Relaxed point defects in Cd2Al6Te11 (C2)

Each is one defect in a periodic cell, named by the atoms that it adds and removes. Nearby atoms may have rearranged, and its site needn't be the most stable one. Unless it was free, the lattice is the bulk crystal's, which may come from another functional.

Cd in place of one Te atom (Al18Cd7Te32, charge -4), relaxed in r2SCAN+rVV10:
57
Lattice="-6.8654 9.0411 -0.1147 -6.8654 -9.0411 -0.1147 -3.8682 0 14.6062" pbc="T T T"
Te -8.823 1.612 0.255
Te -8.672 -4.485 0.435
Te -1.974 -1.514 0.632
Al -10.772 -3.035 1.13
Al -10.946 3.018 1.181
Al -4.08 -0.138 1.327
Te -12.988 1.246 1.462
Te -5.937 4.464 1.756
Te -6.094 -1.722 1.875
Cd -8.117 0.083 2.491
Cd -8.018 -6.075 2.762
Cd -8.173 5.79 3.136
Te -10.15 -1.694 3.303
Cd -10.388 4.37 3.262
Te -3.359 1.246 3.467
Al -12.018 0.162 3.649
Al -5.27 3.006 3.838
Al -5.518 -3.254 4.105
Te -7.459 1.823 4.627
Te -14.105 -1.058 4.679
Te -7.656 -4.541 5.047
Te -11.045 2.147 5.046
Te -11.544 -4.409 5.764
Te -4.97 -1.372 5.993
Al -7.09 0.089 6.615
Al -13.278 2.469 6.631
Al -6.793 6.138 6.616
Te -8.856 4.668 7.135
Te -8.859 -7.613 7.232
Te -9.304 -1.083 7.183
Al -11.424 0.656 7.604
Al -10.815 -6.069 7.715
Al -10.905 6.094 7.788
Te -6.099 -4.514 8.566
Te -13.045 -1.508 8.615
Te -6.173 1.642 8.621
Te -10.056 -4.334 9.548
Te -10.067 1.859 9.661
Te -10.093 7.762 9.672
Al -12.201 -3.136 10.446
Al -5.394 -0.021 10.541
Al -12.174 3.084 10.517
Te -14.111 1.308 10.849
Te -7.331 -1.732 10.995
Te -7.307 4.247 11.146
Cd -9.397 -6.05 11.667
Cd -9.433 0.034 11.683
Cd -9.418 6.015 11.764
Te -11.465 -1.728 12.553
Te -4.641 1.303 12.683
Te -11.543 4.429 12.676
Al -13.433 -0.044 13.02
Al -6.703 -2.984 13.271
Al -6.635 2.926 13.328
Te -15.536 -1.418 13.828
Te -8.801 -4.429 13.851
Te -8.771 1.539 14.022

Cd in place of one Te atom (Al18Cd7Te32, charge +1, atomic moments summing to 0.4 μB), relaxed in r2SCAN+rVV10:
57
Lattice="-6.8654 9.0411 -0.1147 -6.8654 -9.0411 -0.1147 -3.8682 0 14.6062" pbc="T T T"
Te -8.825 -4.332 0.381
Te -8.798 1.651 0.353
Te -1.936 -1.32 0.536
Al -10.978 -2.994 1.132
Al -10.927 3.02 1.131
Al -4.075 0.009 1.301
Te -12.932 1.379 1.685
Te -6.074 -1.632 1.791
Te -6.156 4.454 1.793
Cd -8.162 -5.941 2.576
Cd -8.233 0.017 2.579
Cd -8.256 6.139 2.675
Te -10.3 -1.742 3.356
Te -10.284 4.324 3.359
Te -3.433 1.418 3.51
Al -12.207 0.007 3.812
Al -5.388 -3.032 3.908
Al -5.464 3.063 3.914
Te -7.567 1.727 4.713
Te -7.531 -4.297 4.772
Te -7.554 7.906 4.852
Te -11.544 -4.424 5.794
Te -11.322 1.558 5.775
Te -4.655 -1.4 5.906
Cd -8.969 -7.654 6.463
Al -6.641 -6.112 6.494
Al -6.868 -0.02 6.565
Al -6.824 6.064 6.643
Te -8.812 -1.569 7.198
Te -8.824 4.552 7.186
Al -10.953 -6.187 7.732
Al -10.84 6.027 7.806
Al -10.749 -0.023 7.855
Te -12.938 -1.42 8.533
Te -6.134 -4.502 8.579
Te -6.256 1.544 8.625
Te -10.033 -4.452 9.54
Te -10.057 7.839 9.566
Te -10.031 1.736 9.683
Al -12.142 -3.115 10.439
Al -12.188 2.995 10.481
Al -5.372 -0.034 10.586
Te -14.165 1.312 10.887
Te -7.318 -1.747 11.037
Te -7.305 4.317 11.024
Cd -9.37 6.105 11.719
Cd -9.392 -6.019 11.791
Cd -9.374 0.022 11.821
Te -11.486 -1.687 12.572
Te -11.481 4.424 12.582
Te -4.667 1.366 12.709
Al -13.491 -0.026 13.075
Al -6.653 3.025 13.238
Al -6.637 -3.005 13.253
Te -15.65 -1.33 13.845
Te -8.784 -4.361 13.988
Te -8.788 1.681 14.042

Cd in place of one Te atom (Al18Cd7Te32, charge -3, atomic moments summing to 0.5 μB), loosely relaxed in r2SCAN+rVV10:
57
Lattice="-6.8654 9.0411 -0.1147 -6.8654 -9.0411 -0.1147 -3.8682 0 14.6062" pbc="T T T"
Te -8.722 1.531 0.249
Te -8.725 -4.469 0.436
Te -1.948 -1.42 0.573
Al -10.833 -3.045 1.142
Al -10.758 2.969 1.202
Al -4.088 -0.091 1.345
Te -12.927 1.343 1.455
Te -5.996 4.416 1.778
Te -6.042 -1.748 1.905
Cd -8.113 0.006 2.521
Cd -8.005 -6.015 2.765
Cd -8.261 5.935 2.789
Te -10.188 -1.717 3.317
Cd -10.387 4.333 3.378
Te -3.34 1.279 3.477
Al -12.09 0.106 3.609
Al -5.29 2.991 3.877
Al -5.458 -3.152 4.186
Te -7.494 1.805 4.615
Te -7.327 7.896 4.705
Te -7.601 -4.478 5.046
Te -11.134 2.065 5.062
Te -11.525 -4.43 5.78
Te -4.97 -1.289 6.048
Al -6.8 6.097 6.564
Al -7.141 0.114 6.651
Al -13.29 2.504 6.666
Te -8.931 4.673 6.934
Te -8.828 -7.633 7.203
Te -9.331 -1.091 7.208
Al -10.787 -6.092 7.738
Al -11.445 0.635 7.669
Al -10.908 6.109 7.794
Te -6.101 -4.5 8.591
Te -13.097 -1.551 8.582
Te -6.17 1.657 8.634
Te -10.032 -4.353 9.575
Te -10.044 1.878 9.664
Te -10.074 7.752 9.679
Al -12.199 -3.154 10.421
Al -5.383 -0.026 10.538
Al -12.163 3.076 10.53
Te -14.105 1.303 10.862
Te -7.329 -1.73 10.998
Te -7.317 4.25 11.126
Cd -9.364 -6.032 11.734
Cd -9.437 0.035 11.678
Cd -9.413 6.014 11.783
Te -11.454 -1.753 12.529
Te -4.632 1.317 12.674
Te -11.539 4.429 12.692
Al -13.434 -0.087 13.013
Al -6.693 -2.985 13.257
Al -6.632 2.931 13.306
Te -15.562 -1.404 13.85
Te -8.743 -4.446 13.962
Te -8.761 1.547 14.013

Al in place of one Te atom (Al19Cd6Te32, charge +1), relaxed in r2SCAN+rVV10:
57
Lattice="-6.8654 9.0411 -0.1147 -6.8654 -9.0411 -0.1147 -3.8682 0 14.6062" pbc="T T T"
Te -8.787 1.635 0.345
Te -8.822 -4.316 0.367
Te -1.897 -1.332 0.558
Al -10.976 -2.992 1.138
Al -10.906 3.018 1.131
Al -4.01 -0.004 1.347
Te -12.908 1.371 1.694
Te -6.035 -1.589 1.805
Te -6.152 4.456 1.818
Cd -8.061 -5.865 2.556
Cd -8.237 0.022 2.585
Cd -8.24 6.148 2.72
Te -10.299 -1.746 3.362
Te -10.27 4.324 3.363
Te -3.352 1.532 3.611
Al -12.197 0.012 3.841
Al -5.352 -3.005 3.908
Al -5.481 3.113 3.972
Te -7.498 -4.232 4.748
Te -7.56 1.721 4.724
Te -7.582 7.953 4.885
Te -11.585 -4.388 5.838
Te -11.3 1.571 5.774
Te -4.66 -1.394 5.921
Al -9.024 -7.483 6.185
Al -6.714 -6.204 6.383
Al -6.886 -0.039 6.583
Al -6.864 6.092 6.679
Te -8.837 -1.581 7.207
Te -8.847 4.553 7.187
Al -10.954 -6.32 7.644
Al -10.89 5.994 7.811
Al -10.763 -0.021 7.861
Te -6.184 -4.565 8.514
Te -12.947 -1.417 8.566
Te -6.292 1.535 8.63
Te -10.059 -4.543 9.492
Te -10.091 7.811 9.568
Te -10.049 1.733 9.702
Al -12.123 -3.152 10.422
Al -12.225 2.991 10.454
Al -5.396 -0.044 10.579
Te -14.193 1.305 10.9
Te -7.313 4.313 11.028
Te -7.342 -1.753 11.052
Cd -9.385 6.097 11.719
Cd -9.413 -6.014 11.797
Cd -9.379 0.033 11.855
Te -11.483 -1.701 12.56
Te -11.502 4.411 12.566
Te -4.681 1.354 12.708
Al -13.49 -0.043 13.067
Al -6.647 3.027 13.237
Al -6.643 -3.008 13.262
Te -15.651 -1.34 13.846
Te -8.789 -4.363 14.003
Te -8.754 1.677 14.111

Al in place of one Te atom (Al19Cd6Te32, charge +3), loosely relaxed in r2SCAN+rVV10:
57
Lattice="-6.8654 9.0411 -0.1147 -6.8654 -9.0411 -0.1147 -3.8682 0 14.6062" pbc="T T T"
Te -8.774 1.646 0.346
Te -8.859 -4.303 0.429
Te -1.95 -1.335 0.551
Al -11.022 -2.972 1.139
Al -10.922 2.991 1.094
Al -4.111 -0.036 1.223
Te -12.959 1.374 1.66
Te -6.161 -1.579 1.755
Te -6.214 4.475 1.78
Cd -8.041 -5.855 2.593
Cd -8.349 0.043 2.607
Cd -8.301 6.141 2.695
Te -10.402 -1.736 3.392
Te -3.453 1.524 3.4
Te -10.354 4.325 3.381
Al -5.407 -2.967 3.795
Al -12.313 0.027 3.794
Al -5.542 3.127 3.915
Te -7.61 1.763 4.718
Te -7.457 -4.277 4.867
Te -7.684 7.944 4.916
Te -11.55 -4.43 5.789
Te -11.258 1.354 5.817
Te -4.781 -1.368 5.967
Al -2.988 0.72 5.971
Al -12.54 3.522 6.185
Al -7.018 0.071 6.647
Al -6.84 6.045 6.696
Te -8.841 -1.617 7.243
Te -8.89 4.576 7.214
Al -10.9 -6.356 7.579
Al -10.774 -0.122 8.01
Al -10.736 6.175 7.978
Te -6.011 -4.392 8.632
Te -12.976 -1.493 8.615
Te -6.239 1.586 8.652
Te -9.978 -4.628 9.435
Te -9.987 1.719 9.693
Te -9.98 7.998 9.654
Al -12.074 -3.246 10.413
Al -12.105 2.996 10.542
Al -5.381 -0.003 10.639
Te -14.097 1.338 10.891
Te -7.296 -1.755 11.04
Te -7.301 4.294 11.058
Cd -9.327 6.13 11.742
Cd -9.372 -6.054 11.798
Cd -9.363 -0.003 11.845
Te -11.447 -1.756 12.532
Te -11.431 4.445 12.619
Te -4.666 1.374 12.765
Al -13.437 -0.058 13.052
Al -6.627 -3.027 13.253
Al -6.649 3.027 13.278
Te -15.629 -1.292 13.849
Te -8.786 -4.361 13.99
Te -8.809 1.701 14.053

Al in place of one Te atom (Al19Cd6Te32, charge -3), loosely relaxed in r2SCAN+rVV10:
57
Lattice="-6.8654 9.0411 -0.1147 -6.8654 -9.0411 -0.1147 -3.8682 0 14.6062" pbc="T T T"
Te -8.863 -4.389 0.417
Te -8.828 1.644 0.431
Te -2.001 -1.408 0.512
Al -11.051 -3.08 1.164
Al -10.949 3.019 1.204
Al -4.093 0.013 1.322
Te -12.955 1.382 1.703
Te -6.102 -1.657 1.804
Te -6.091 4.304 1.85
Cd -8.308 -6.086 2.632
Cd -8.092 6.077 2.645
Cd -8.153 0.074 2.721
Te -10.321 -1.678 3.302
Te -10.246 4.341 3.369
Te -3.515 1.294 3.494
Al -12.356 -0.049 3.846
Al -5.379 -3.044 3.94
Al -5.221 3.389 4.447
Te -7.55 -4.313 4.707
Te -7.486 1.795 4.781
Te -7.575 7.736 4.827
Al -10.81 -3.847 5.561
Te -11.508 1.57 5.788
Te -4.697 -1.415 5.924
Al -6.363 5.708 6.365
Al -6.846 -6.072 6.576
Al -6.868 0.067 6.636
Al -10.946 -5.728 7.245
Te -8.852 -1.509 7.173
Te -8.699 4.58 7.182
Te -8.842 -7.438 7.309
Al -10.89 -0.053 7.836
Al -10.717 6.016 7.772
Te -13.029 -1.477 8.447
Te -6.061 -4.449 8.564
Te -6.061 1.601 8.608
Te -10.118 -4.343 9.609
Te -10.067 1.722 9.631
Te -10.089 7.763 9.67
Al -12.183 -3.02 10.412
Al -12.237 2.966 10.431
Al -5.414 -0.031 10.544
Te -14.215 1.292 10.943
Te -7.361 -1.769 11.029
Te -7.322 4.327 11.034
Cd -9.484 -5.997 11.719
Cd -9.437 -0.008 11.761
Cd -9.432 6.028 11.766
Te -11.564 -1.652 12.611
Te -11.558 4.346 12.58
Te -4.708 1.342 12.714
Al -13.543 0.006 13.147
Al -6.695 -3.048 13.234
Al -6.682 3.016 13.227
Te -15.678 -1.382 13.877
Te -8.809 -4.427 14.006
Te -8.804 1.625 13.975

Al in place of one Te atom (Al19Cd6Te32, charge +2, atomic moments summing to 0.4 μB), relaxed in r2SCAN+rVV10:
57
Lattice="-6.8654 9.0411 -0.1147 -6.8654 -9.0411 -0.1147 -3.8682 0 14.6062" pbc="T T T"
Te -8.784 1.641 0.343
Te -8.83 -4.301 0.374
Te -1.898 -1.322 0.539
Al -10.988 -2.982 1.143
Al -10.91 3.018 1.118
Al -4.045 -0.047 1.306
Te -12.932 1.388 1.674
Te -6.07 -1.622 1.819
Te -6.172 4.467 1.815
Cd -8.075 -5.854 2.551
Cd -8.257 0.023 2.58
Cd -8.295 6.132 2.679
Te -10.33 -1.73 3.376
Te -10.289 4.3 3.376
Te -3.395 1.533 3.547
Al -12.222 0.036 3.811
Al -5.363 -3.028 3.919
Al -5.521 3.114 3.961
Te -7.591 1.722 4.73
Te -7.552 -4.238 4.789
Te -7.607 7.965 4.881
Te -11.566 -4.387 5.812
Te -11.373 1.559 5.8
Te -4.661 -1.388 5.927
Al -9.057 -7.686 6.003
Al -6.711 -6.127 6.437
Al -6.887 -0.017 6.58
Al -6.869 6.092 6.709
Te -8.827 -1.571 7.208
Te -8.848 4.542 7.18
Al -10.923 -6.223 7.665
Al -10.87 6.008 7.825
Al -10.755 -0.021 7.886
Te -6.177 -4.549 8.561
Te -12.939 -1.421 8.578
Te -6.205 1.538 8.62
Te -10.006 -4.503 9.496
Te -10.06 7.807 9.582
Te -10.011 1.739 9.697
Al -12.123 -3.159 10.438
Al -12.192 2.978 10.479
Al -5.356 -0.042 10.611
Te -14.167 1.298 10.895
Te -7.315 -1.74 11.046
Te -7.299 4.293 11.032
Cd -9.366 6.082 11.737
Cd -9.377 -6.017 11.795
Cd -9.363 0.031 11.856
Te -11.465 -1.704 12.561
Te -11.484 4.404 12.582
Te -4.649 1.366 12.724
Al -13.481 -0.049 13.072
Al -6.631 -3.015 13.251
Al -6.635 3.019 13.251
Te -15.65 -1.332 13.85
Te -8.785 -4.354 13.995
Te -8.762 1.682 14.111

Al in place of one Te atom (Al19Cd6Te32, charge -2, atomic moments summing to 0.3 μB), loosely relaxed in r2SCAN+rVV10:
57
Lattice="-6.8654 9.0411 -0.1147 -6.8654 -9.0411 -0.1147 -3.8682 0 14.6062" pbc="T T T"
Te -8.861 -4.389 0.424
Te -1.986 -1.404 0.501
Te -8.818 1.592 0.491
Al -11.035 -3.059 1.167
Al -4.12 -0.041 1.247
Al -10.923 3.02 1.206
Te -6.172 4.345 1.648
Te -12.915 1.361 1.691
Te -6.146 -1.667 1.812
Cd -8.241 -6.088 2.615
Cd -8.139 6.08 2.664
Cd -8.287 -0.053 2.781
Te -3.486 1.263 3.403
Te -10.275 4.345 3.389
Te -10.403 -1.858 3.458
Al -12.329 -0.061 3.843
Al -5.423 -3.049 3.943
Al -5.291 3.182 3.935
Te -7.574 -4.343 4.735
Te -7.49 1.796 4.715
Te -7.669 7.871 4.764
Al -11.407 -4.268 5.626
Te -11.454 1.569 5.763
Te -4.687 -1.417 5.911
Al -6.621 6.032 6.459
Al -6.766 -6.068 6.573
Al -6.803 0.117 6.608
Te -8.779 -1.453 7.182
Te -8.741 4.632 7.196
Te -8.712 -7.502 7.354
Al -10.68 -5.77 7.52
Al -10.819 -0.017 7.824
Al -10.765 6.051 7.805
Te -12.994 -1.376 8.511
Te -6.075 -4.44 8.578
Te -5.963 1.67 8.571
Te -10.035 1.751 9.627
Te -10.027 -4.26 9.695
Te -10.069 7.772 9.687
Al -12.187 -3.015 10.431
Al -12.218 2.97 10.429
Al -5.369 0.023 10.543
Te -7.307 -1.723 11.014
Te -14.197 1.309 10.975
Te -7.307 4.325 11.023
Cd -9.423 -0.011 11.731
Cd -9.442 -5.989 11.784
Cd -9.419 6.021 11.783
Te -11.539 -1.65 12.612
Te -11.552 4.337 12.58
Te -4.68 1.364 12.729
Al -6.669 -3.036 13.215
Al -13.519 0.009 13.162
Al -6.669 3.019 13.228
Te -15.659 -1.368 13.88
Te -8.782 -4.398 14.03
Te -8.801 1.619 13.951

Al in place of one Cd atom (Al37Cd11Te66, charge +1), relaxed in r2SCAN+rVV10:
114
Lattice="-13.7308 -6.0274 -0.2293 3.8682 -6.0274 -14.6062 6.8654 -15.0685 0.1147" pbc="T T T"
Te -4.945 -22.452 -14.214
Te -4.913 -16.446 -14.219
Te 1.919 -19.422 -14.096
Te 1.865 -13.404 -14.082
Te -4.89 -10.476 -14.091
Te 1.916 -7.383 -14.102
Al -7.014 -15.055 -13.483
Al -0.236 -11.994 -13.366
Al -0.201 -24.091 -13.276
Al -0.223 -18.071 -13.34
Al 6.66 -21.067 -13.232
Al 6.648 -15.06 -13.232
Te -2.188 -25.752 -12.818
Te -2.203 -19.741 -12.836
Te -2.326 -13.616 -12.809
Te 4.652 -22.722 -12.744
Te 4.647 -16.708 -12.724
Te 4.714 -10.64 -12.696
Cd -4.342 -24.087 -11.996
Cd -4.329 -18.089 -11.997
Al -4.311 -12.039 -12.023
Cd 2.536 -21.058 -11.885
Cd 2.534 -15.045 -11.877
Cd 2.548 -9.012 -11.898
Te -6.277 -13.662 -11.284
Te -6.42 -19.806 -11.244
Te 0.463 -22.792 -11.093
Te 0.402 -16.738 -11.141
Te 0.445 -10.75 -11.143
Te 7.311 -19.802 -11.007
Al -8.355 -12.025 -10.785
Al -1.532 -9.066 -10.758
Al -1.531 -21.109 -10.684
Al -1.583 -15.091 -10.666
Al 5.341 -18.097 -10.587
Al 5.357 -12.076 -10.574
Te -3.719 -10.413 -10.005
Te -3.683 -22.364 -9.874
Te -3.713 -16.357 -9.861
Te 3.176 -19.33 -9.768
Te 3.19 -13.308 -9.769
Te 3.247 -7.296 -9.776
Te -7.62 -16.473 -8.837
Te -7.618 -10.439 -8.8
Te -0.76 -19.497 -8.714
Te -0.777 -13.481 -8.717
Te -0.818 -7.493 -8.747
Te 6.099 -16.487 -8.605
Al -9.807 -9.017 -8.137
Al -2.928 -18.08 -8.014
Al -2.946 -12.083 -8.032
Al -2.941 -5.999 -8.049
Al 3.938 -15.046 -7.925
Al 3.946 -9.027 -7.912
Te -4.925 -19.573 -7.395
Te -4.947 -13.553 -7.407
Te -4.917 -7.522 -7.426
Te 1.94 -16.551 -7.313
Te 1.935 -10.519 -7.324
Te 1.936 -4.503 -7.303
Al -6.92 -18.059 -6.796
Al -6.937 -12.042 -6.775
Al -0.059 -21.093 -6.691
Al -0.058 -15.066 -6.673
Al -0.067 -9.033 -6.696
Al 6.805 -18.065 -6.572
Te -9.095 -13.478 -6.107
Te -9.094 -7.44 -6.107
Te -2.231 -16.485 -5.993
Te -2.246 -10.463 -6.039
Te -2.222 -4.437 -6.014
Te 4.639 -13.459 -5.899
Te 0.698 -19.349 -4.86
Te -6.173 -16.335 -4.948
Te -6.169 -10.309 -4.95
Te 0.687 -7.301 -4.861
Te 0.672 -13.327 -4.836
Te 7.558 -16.332 -4.729
Al -8.333 -15.097 -4.131
Al -8.333 -9.072 -4.146
Al -1.455 -18.106 -4.025
Al -1.489 -12.078 -4.034
Al -1.463 -6.047 -4.033
Al 5.397 -15.083 -3.924
Te -10.306 -10.753 -3.699
Te -3.46 -13.764 -3.57
Te -3.435 -7.739 -3.598
Te -3.419 -19.793 -3.531
Te 3.424 -16.776 -3.491
Te 3.422 -10.755 -3.475
Cd -5.521 -6.011 -2.858
Cd -5.541 -18.071 -2.828
Cd -5.54 -12.025 -2.81
Cd 1.329 -15.065 -2.71
Cd 1.338 -9.019 -2.726
Cd 1.328 -3.003 -2.729
Te -7.648 -13.71 -1.993
Te -7.624 -7.692 -2.003
Te -0.797 -16.736 -1.867
Te -0.797 -10.676 -1.906
Te -0.786 -4.67 -1.881
Te 6.072 -13.705 -1.776
Al -9.652 -12.063 -1.498
Al -9.613 -6.062 -1.481
Al -2.777 -15.055 -1.367
Al -2.792 -9.028 -1.386
Al -2.771 -2.994 -1.4
Al 4.079 -12.044 -1.265
Te -11.762 -7.382 -0.731
Te -4.923 -4.347 -0.655
Te -4.878 -16.465 -0.595
Te -4.928 -10.368 -0.597
Te 1.942 -13.405 -0.513
Te 1.934 -7.377 -0.504

One Cd vacancy (Al36Cd11Te66, charge -2), relaxed in r2SCAN+rVV10:
113
Lattice="-13.7308 -6.0274 -0.2293 3.8682 -6.0274 -14.6062 6.8654 -15.0685 0.1147" pbc="T T T"
Te -4.945 -22.458 -14.214
Te -4.971 -16.412 -14.212
Te 1.914 -19.445 -14.1
Te 1.9 -13.399 -14.103
Te 1.915 -7.399 -14.099
Te -4.947 -10.582 -14.016
Al -0.136 -24.184 -13.398
Al -7.069 -14.989 -13.369
Al -0.214 -18.064 -13.349
Al -0.301 -12.126 -13.295
Al 6.642 -21.111 -13.224
Al 6.654 -15.063 -13.231
Te -2.194 -25.765 -12.837
Te -2.208 -19.725 -12.84
Te 4.663 -22.758 -12.699
Te 4.656 -16.712 -12.716
Te -2.377 -13.531 -12.711
Te 4.673 -10.681 -12.731
Cd -4.297 -24.114 -12.007
Cd -4.323 -18.041 -12.009
Cd 2.531 -21.107 -11.893
Cd 2.513 -15.051 -11.905
Cd 2.535 -9.046 -11.876
Te -6.237 -13.621 -11.355
Te -6.415 -19.789 -11.26
Te 0.44 -22.833 -11.167
Te 0.434 -16.781 -11.138
Te 0.443 -10.754 -11.147
Te 7.318 -19.797 -11.027
Al -8.295 -12.165 -10.873
Al -1.537 -15.029 -10.799
Al -1.507 -21.135 -10.72
Al -1.602 -9.15 -10.663
Al 5.342 -18.119 -10.589
Al 5.345 -12.059 -10.596
Te -3.709 -10.476 -10.089
Te -3.669 -22.372 -9.884
Te -3.66 -16.32 -9.89
Te 3.19 -19.365 -9.768
Te 3.193 -13.322 -9.776
Te 3.212 -7.28 -9.79
Te -7.607 -16.46 -8.861
Te -7.633 -10.492 -8.866
Te -0.767 -19.517 -8.726
Te -0.787 -13.491 -8.736
Te -0.766 -7.467 -8.74
Te 6.093 -16.504 -8.603
Al -2.959 -11.986 -8.157
Al -9.773 -9.051 -8.169
Al -2.927 -18.06 -8.065
Al -2.924 -6.046 -8.051
Al 3.941 -9.016 -7.956
Al 3.933 -15.052 -7.934
Te -4.934 -7.538 -7.457
Te -4.926 -19.555 -7.415
Te -4.898 -13.513 -7.375
Te 1.941 -16.547 -7.298
Te 1.953 -10.517 -7.298
Te 1.936 -4.499 -7.313
Al -6.932 -18.05 -6.83
Al -6.914 -12.034 -6.822
Al -0.052 -21.097 -6.696
Al -0.076 -15.043 -6.716
Al -0.068 -9.03 -6.703
Al 6.798 -18.081 -6.568
Te -9.08 -13.48 -6.14
Te -9.09 -7.457 -6.136
Te -2.217 -16.505 -6.011
Te -2.22 -10.473 -6.047
Te -2.233 -4.453 -6.017
Te 4.647 -13.477 -5.902
Te -6.192 -16.347 -4.958
Te -6.19 -10.308 -4.954
Te 0.683 -19.371 -4.841
Te 0.677 -13.338 -4.842
Te 0.68 -7.305 -4.845
Te 7.547 -16.351 -4.727
Al -8.342 -15.087 -4.15
Al -1.484 -12.073 -4.059
Al -8.341 -9.052 -4.133
Al -1.478 -18.124 -4.021
Al -1.479 -6.061 -4.027
Al 5.39 -15.099 -3.915
Te -10.309 -10.757 -3.702
Te -3.436 -19.816 -3.575
Te -3.446 -13.772 -3.584
Te -3.453 -7.743 -3.589
Te 3.419 -16.787 -3.463
Te 3.42 -10.759 -3.471
Cd -5.508 -18.071 -2.833
Cd -5.523 -12.023 -2.822
Cd -5.551 -6.022 -2.808
Cd 1.292 -15.085 -2.721
Cd 1.32 -9.035 -2.719
Cd 1.343 -2.997 -2.695
Te -7.662 -13.695 -2.016
Te -7.687 -7.666 -2.001
Te -0.805 -16.76 -1.86
Te -0.813 -10.691 -1.908
Te -0.792 -4.671 -1.898
Te 6.077 -13.7 -1.787
Al -9.655 -12.035 -1.48
Al -2.787 -15.077 -1.377
Al -2.803 -9.028 -1.367
Al -9.646 -5.953 -1.402
Al -2.801 -3.032 -1.364
Al 4.077 -12.056 -1.261
Te -11.78 -7.393 -0.736
Te -4.914 -16.437 -0.619
Te -4.948 -10.372 -0.605
Te -4.918 -4.393 -0.604
Te 1.946 -13.43 -0.519
Te 1.94 -7.391 -0.512

Cd in place of one Al atom (Al35Cd13Te66, charge -1), relaxed in r2SCAN+rVV10:
114
Lattice="-13.7308 -6.0274 -0.2293 3.8682 -6.0274 -14.6062 6.8654 -15.0685 0.1147" pbc="T T T"
Te -4.94 -22.445 -14.215
Te -4.936 -16.428 -14.222
Te -4.935 -10.419 -14.192
Te 1.897 -19.417 -14.1
Te 1.943 -13.464 -14.143
Te 1.903 -7.373 -14.093
Al -7.076 -15.074 -13.457
Al -0.225 -18.056 -13.355
Al -0.192 -24.103 -13.329
Al 6.609 -21.067 -13.269
Al -0.157 -12.072 -13.339
Al 6.654 -15.064 -13.221
Te 4.616 -22.671 -12.918
Te -2.199 -25.749 -12.829
Te -2.206 -19.725 -12.835
Te -2.199 -13.695 -12.836
Te 4.663 -16.718 -12.704
Te 4.67 -10.695 -12.728
Cd -4.338 -24.102 -12.004
Cd -4.333 -18.068 -12.005
Cd 2.593 -21.068 -11.903
Cd 2.533 -15.049 -11.891
Cd -4.315 -12.043 -11.94
Cd 2.493 -9.067 -11.911
Te -6.43 -13.788 -11.254
Te -6.42 -19.796 -11.242
Te 0.475 -22.79 -11.135
Te 0.441 -16.78 -11.138
Te 0.564 -10.906 -11.147
Te 7.306 -19.804 -11.042
Al -8.4 -12.095 -10.813
Al -1.508 -21.121 -10.704
Al -1.526 -15.08 -10.703
Cd -1.523 -9.074 -10.744
Al 5.342 -18.122 -10.571
Al 5.332 -12.078 -10.585
Te -3.67 -22.362 -9.887
Te -3.687 -16.333 -9.888
Te 3.19 -13.342 -9.751
Te -3.83 -10.354 -9.802
Te 3.169 -7.313 -9.79
Te 3.191 -19.357 -9.746
Te -7.649 -16.495 -8.827
Te -7.658 -10.468 -8.833
Te -0.771 -19.505 -8.716
Te -0.804 -13.472 -8.714
Te 6.11 -16.503 -8.596
Te -0.727 -7.342 -8.633
Al -2.935 -18.066 -8.05
Al -9.807 -9.025 -8.148
Al -3.004 -12.058 -8.045
Al -2.894 -6.005 -7.998
Al 3.947 -15.071 -7.922
Al 3.907 -9.03 -7.934
Te -4.932 -19.562 -7.415
Te -4.919 -7.498 -7.409
Te 1.931 -16.551 -7.303
Te -4.959 -13.589 -7.344
Te 1.905 -10.506 -7.297
Te 1.932 -4.496 -7.297
Al -6.94 -18.071 -6.8
Al -6.941 -12.051 -6.805
Al -0.051 -21.08 -6.682
Al -0.074 -15.05 -6.702
Al -0.09 -8.975 -6.688
Al 6.795 -18.075 -6.554
Te -9.113 -13.473 -6.132
Te -9.085 -7.443 -6.122
Te -2.233 -16.495 -6.017
Te -2.231 -10.474 -6.019
Te -2.243 -4.4 -5.961
Te 4.635 -13.486 -5.886
Te -6.184 -10.31 -4.969
Te -6.19 -16.354 -4.947
Te 0.681 -13.335 -4.852
Te 0.678 -19.348 -4.833
Te 0.686 -7.288 -4.803
Te 7.553 -16.329 -4.724
Al -8.342 -15.082 -4.158
Al -8.336 -9.063 -4.144
Al -1.485 -18.103 -4.033
Al -1.474 -12.078 -4.05
Al -1.472 -6.039 -4.009
Al 5.39 -15.095 -3.903
Te -10.311 -10.75 -3.704
Te -3.445 -19.804 -3.584
Te -3.44 -13.773 -3.584
Te -3.443 -7.744 -3.608
Te 3.41 -16.77 -3.456
Te 3.426 -10.742 -3.488
Cd -5.531 -18.075 -2.824
Cd -5.529 -12.039 -2.847
Cd -5.521 -6.012 -2.828
Cd 1.32 -15.042 -2.71
Cd 1.326 -9.033 -2.71
Cd 1.325 -2.997 -2.718
Te -7.654 -13.702 -2.016
Te -7.655 -7.671 -2.01
Te -0.8 -16.723 -1.902
Te -0.789 -10.714 -1.902
Te -0.795 -4.65 -1.869
Te 6.076 -13.701 -1.771
Al -9.648 -12.049 -1.496
Al -9.649 -6.017 -1.48
Al -2.783 -15.057 -1.37
Al -2.778 -9.055 -1.411
Al -2.796 -2.997 -1.36
Al 4.09 -12.026 -1.282
Te -11.781 -7.391 -0.734
Te -4.912 -16.433 -0.614
Te -4.928 -10.388 -0.646
Te -4.907 -4.391 -0.609
Te 1.957 -13.356 -0.544
Te 1.956 -7.39 -0.504
